Relaxed crystal structures

SnTe3O8 (Ia-3), relaxed in HSE06:
{"group": "Ia-3", "cell": {"a": 11.33}, "sites": [["Sn", "8a", 0, 0, 0], ["Te", "24d", 0.1963, 0, 0.25], ["O", "48e", 0.4337, 0.1412, 0.4085], ["O", "16c", 0.164, 0.164, 0.164]]}

SrTeO3 (P21/c), relaxed in HSE06:
{"group": "P2_1/n", "cell": {"a": 6.841, "b": 7.244, "c": 7.225, "beta": 103.57}, "sites": [["Sr", "4e", 0.2708, 0.1264, 0.1277], ["Te", "4e", 0.2326, 0.1666, 0.5998], ["O", "4e", 0.213, 0.971, 0.4314], ["O", "4e", 0.392, 0.3144, 0.4826], ["O", "4e", 0.4181, 0.0847, 0.8151]]}

Sr3TeO6 (I41/a), relaxed in HSE06:
{"group": "I4_1/a", "origin": 2, "cell": {"a": 11.894, "c": 16.346}, "sites": [["Te", "8c", 0, 0, 0], ["Te", "8d", 0, 0, 0.5], ["Sr", "4a", 0, 0.25, 0.125], ["Sr", "4b", 0, 0.25, 0.625], ["Sr", "8e", 0, 0.25, 0.8768], ["Sr", "16f", 0.7604, 0.2333, 0.0247], ["Sr", "16f", 0.7151, 0.0157, 0.8647], ["O", "16f", 0.0958, 0.1319, 0.9898], ["O", "16f", 0.9074, 0.0648, 0.9169], ["O", "16f", 0.9111, 0.0747, 0.083], ["O", "16f", 0.1351, 0.0846, 0.4982], ["O", "16f", 0.9067, 0.1339, 0.4858], ["O", "16f", 0.0063, 0.9753, 0.3834]]}

Sr3TeO6 (P-1), relaxed in HSE06:
{"group": "P-1", "cell": {"a": 10.167, "b": 10.206, "c": 8.411, "alpha": 66.49, "beta": 65.83, "gamma": 80.27}, "sites": [["Te", "1a", 0, 0, 0], ["Te", "2i", 0.6019, 0.7953, 0.7985], ["Te", "2i", 0.2073, 0.6031, 0.5908], ["Sr", "1b", 0, 0, 0.5], ["Sr", "2i", 0.3511, 0.185, 0.7431], ["Sr", "2i", 0.1815, 0.6441, 0.0794], ["Sr", "2i", 0.3173, 0.8954, 0.1616], ["Sr", "2i", 0.1009, 0.3195, 0.0942], ["Sr", "2i", 0.6705, 0.1088, 0.3799], ["Sr", "2i", 0.8972, 0.6871, 0.4588], ["Sr", "2i", 0.503, 0.5075, 0.7383], ["O", "2i", 0.1985, 0.9346, 0.9276], ["O", "2i", 0.065, 0.1948, 0.9189], ["O", "2i", 0.9915, 0.9471, 0.2499], ["O", "2i", 0.7792, 0.8838, 0.7285], ["O", "2i", 0.4259, 0.7073, 0.8669], ["O", "2i", 0.704, 0.6177, 0.8025], ["O", "2i", 0.5113, 0.9799, 0.7852], ["O", "2i", 0.5674, 0.7515, 0.0575], ["O", "2i", 0.6323, 0.8458, 0.5381], ["O", "2i", 0.3955, 0.6855, 0.4857], ["O", "2i", 0.0158, 0.5276, 0.6908], ["O", "2i", 0.2917, 0.4255, 0.5761], ["O", "2i", 0.1247, 0.7834, 0.6046], ["O", "2i", 0.1999, 0.5495, 0.8418], ["O", "2i", 0.2048, 0.6591, 0.3441]]}

SrTeO3 (Pbcn), relaxed in r2SCANh:
{"group": "Pbcn", "cell": {"a": 8.979, "b": 15.206, "c": 11.244}, "sites": [["Sr", "8d", 0.4662, 0.1174, -0.003], ["Sr", "8d", 0.2281, 0.244, 0.2439], ["Te", "8d", 0.2435, -0.0091, 0.2606], ["Te", "8d", 0.0238, 0.1547, -0.0217], ["O", "8d", 0.3715, 0.0153, 0.3862], ["O", "8d", 0.2783, 0.0891, 0.1672], ["O", "8d", 0.336, 0.9003, 0.1776], ["O", "8d", 0.219, 0.1736, 0.9327], ["O", "8d", 0.0065, 0.2239, 0.1144], ["O", "8d", 0.9499, 0.2398, 0.8775]]}

SrTeO3 (P21/c), relaxed in r2SCANh:
{"group": "P2_1/c", "cell": {"a": 11.065, "b": 11.912, "c": 11.541, "beta": 116.33}, "sites": [["Sr", "4e", 0.9199, 0.1256, 0.3677], ["Sr", "4e", 0.2096, 0.114, 0.9031], ["Sr", "4e", 0.4176, 0.124, 0.3594], ["Sr", "4e", 0.7244, 0.1286, 0.8896], ["Te", "4e", 0.0608, 0.1544, 0.1391], ["Te", "4e", 0.3176, 0.1096, 0.6295], ["Te", "4e", 0.5582, 0.139, 0.1254], ["Te", "4e", 0.8156, 0.1048, 0.6308], ["O", "4e", 0.9125, 0.0628, 0.1109], ["O", "4e", 0.1975, 0.0461, 0.1866], ["O", "4e", 0.0343, 0.1832, -0.0279], ["O", "4e", 0.1439, 0.0501, 0.5362], ["O", "4e", 0.2778, 0.2064, 0.7358], ["O", "4e", 0.3152, 0.2065, 0.4992], ["O", "4e", 0.4156, 0.0392, 0.0966], ["O", "4e", 0.7003, 0.0385, 0.2062], ["O", "4e", 0.5555, 0.2144, 0.2649], ["O", "4e", 0.638, 0.0538, 0.5466], ["O", "4e", 0.7833, 0.2163, 0.7269], ["O", "4e", 0.8238, 0.1995, 0.5068]]}

SrTeO3 (P21/c), relaxed in HSE06:
{"group": "P2_1/c", "cell": {"a": 11.097, "b": 11.956, "c": 11.655, "beta": 116.44}, "sites": [["Sr", "4e", 0.9183, 0.1275, 0.3717], ["Sr", "4e", 0.2102, 0.1135, 0.9041], ["Sr", "4e", 0.4156, 0.1251, 0.3618], ["Sr", "4e", 0.7236, 0.1283, 0.8892], ["Te", "4e", 0.0601, 0.1522, 0.139], ["Te", "4e", 0.3144, 0.1109, 0.6285], ["Te", "4e", 0.5583, 0.1379, 0.129], ["Te", "4e", 0.8136, 0.1058, 0.6308], ["O", "4e", 0.9113, 0.0607, 0.106], ["O", "4e", 0.198, 0.0454, 0.1895], ["O", "4e", 0.037, 0.1831, -0.0249], ["O", "4e", 0.1426, 0.0497, 0.5334], ["O", "4e", 0.2729, 0.2062, 0.7335], ["O", "4e", 0.3152, 0.2077, 0.5009], ["O", "4e", 0.4156, 0.0378, 0.0956], ["O", "4e", 0.7011, 0.0387, 0.2094], ["O", "4e", 0.5538, 0.2118, 0.267], ["O", "4e", 0.6373, 0.0539, 0.5457], ["O", "4e", 0.7815, 0.2151, 0.7279], ["O", "4e", 0.8234, 0.2013, 0.5095]]}

SrTeO3 (Pbcn), relaxed in HSE06:
{"group": "Pbcn", "cell": {"a": 9.079, "b": 15.297, "c": 11.307}, "sites": [["Sr", "8d", 0.0385, 0.1168, 0.0006], ["Sr", "8d", 0.2257, 0.2527, 0.7422], ["Te", "8d", 0.0233, 0.3437, 0.4788], ["Te", "8d", 0.2459, 0.4925, 0.263], ["O", "8d", 0.0078, 0.2736, 0.613], ["O", "8d", 0.0536, 0.2609, 0.1219], ["O", "8d", 0.1271, 0.0144, 0.3884], ["O", "8d", 0.1651, 0.0969, 0.6783], ["O", "8d", 0.2161, 0.3263, 0.4317], ["O", "8d", 0.2201, 0.0916, 0.1727]]}

SrTeO3 (C2/c), relaxed in HSE06:
{"group": "C2/c", "cell": {"a": 8.503, "b": 15.584, "c": 11.484, "beta": 94.3}, "sites": [["Sr", "8f", 0.0281, 0.113, 0.4941], ["Sr", "8f", 0.2418, 0.2502, 0.2622], ["Te", "8f", 0.0089, 0.3379, 0.988], ["Te", "8f", 0.2368, 0.499, 0.7261], ["O", "8f", 0.0048, 0.2668, 0.1178], ["O", "8f", 0.0581, 0.2504, 0.8868], ["O", "8f", 0.124, 0.0142, 0.8891], ["O", "8f", 0.1836, 0.0932, 0.1847], ["O", "8f", 0.2013, 0.3432, 0.5638], ["O", "8f", 0.216, 0.0946, 0.6811]]}

SrTeO3 (Pnnm), relaxed in r2SCANh:
{"group": "Pnnm", "cell": {"a": 9.31, "b": 10.999, "c": 15.318}, "sites": [["Sr", "8h", 0.0484, 0.2454, 0.1201], ["Sr", "8h", 0.218, 0.512, 0.2494], ["Te", "4g", 0.2387, 0.5197, 0], ["Te", "4g", 0.251, 0.9577, 0], ["Te", "8h", 0.0253, 0.7731, 0.3439], ["O", "4g", 0.0897, 0.8595, 0], ["O", "4g", 0.1511, 0.3685, 0], ["O", "8h", 0.0025, 0.3655, 0.2762], ["O", "8h", 0.0583, 0.1232, 0.265], ["O", "8h", 0.155, 0.5919, 0.0972], ["O", "8h", 0.2132, 0.8087, 0.3139], ["O", "8h", 0.216, 0.0586, 0.0945]]}

SrTeO3 (C2/c), relaxed in r2SCANh:
{"group": "C2/c", "cell": {"a": 11.375, "b": 30.974, "c": 8.593, "beta": 94.77}, "sites": [["Sr", "4a", 0, 0, 0], ["Sr", "4b", 0, 0.5, 0], ["Sr", "8f", 0.2557, 0.1822, 0.2214], ["Sr", "8f", 0.0106, 0.2499, 0.9919], ["Sr", "8f", 0.7582, 0.0691, 0.2223], ["Te", "8f", 0.9764, 0.1247, 0.987], ["Te", "8f", 0.2613, 0.205, 0.7448], ["Te", "8f", 0.4743, 0.1261, 0.9859], ["Te", "8f", 0.7559, 0.0449, 0.7592], ["O", "8f", 0.8646, 0.1337, 0.1292], ["O", "8f", 0.0716, 0.1728, 0.0304], ["O", "8f", 0.0688, 0.0788, 0.0663], ["O", "8f", 0.3141, 0.2033, 0.9535], ["O", "8f", 0.1315, 0.2414, 0.747], ["O", "8f", 0.3642, 0.2486, 0.6944], ["O", "8f", 0.3609, 0.1177, 0.1257], ["O", "8f", 0.5648, 0.0767, 0.0296], ["O", "8f", 0.567, 0.1713, 0.0693], ["O", "8f", 0.811, 0.0501, 0.9641], ["O", "8f", 0.6346, 0.004, 0.7662], ["O", "8f", 0.871, 1.0053, 0.7204]]}

SrTeO3 (C2/m), relaxed in HSE06:
{"group": "C2/m", "cell": {"a": 11.472, "b": 31.263, "c": 8.473, "beta": 94.29}, "sites": [["Sr", "8j", 0.2561, 0.1937, 0.4717], ["Sr", "8j", 0.0134, 0.1247, 0.2452], ["Sr", "8j", 0.2448, 0.057, 0.0191], ["Sr", "8j", 0.4867, 0.1255, 0.2577], ["Te", "8j", 0.9759, 0.2503, 0.2356], ["Te", "8j", 0.2603, 0.169, 0.9894], ["Te", "8j", 0.2379, 0.0816, 0.5081], ["Te", "4i", 0.532, 0, 0.264], ["Te", "4i", 0.0147, 0, 0.2601], ["O", "8j", 0.8606, 0.2428, 0.3755], ["O", "8j", 0.0687, 0.2026, 0.2832], ["O", "8j", 0.0648, 0.2964, 0.3154], ["O", "8j", 0.313, 0.172, 0.1998], ["O", "8j", 0.1314, 0.1331, 0.9938], ["O", "8j", 0.3625, 0.1256, 0.9399], ["O", "8j", 0.1915, 0.0787, 0.2956], ["O", "8j", 0.3687, 0.1168, 0.5058], ["O", "8j", 0.1359, 0.1255, 0.5518], ["O", "8j", 0.4419, 0.0471, 0.2009], ["O", "8j", 0.9223, 0.0478, 0.2062], ["O", "4i", 0.6485, 0, 0.1236], ["O", "4i", 0.1202, 0, 0.1057]]}
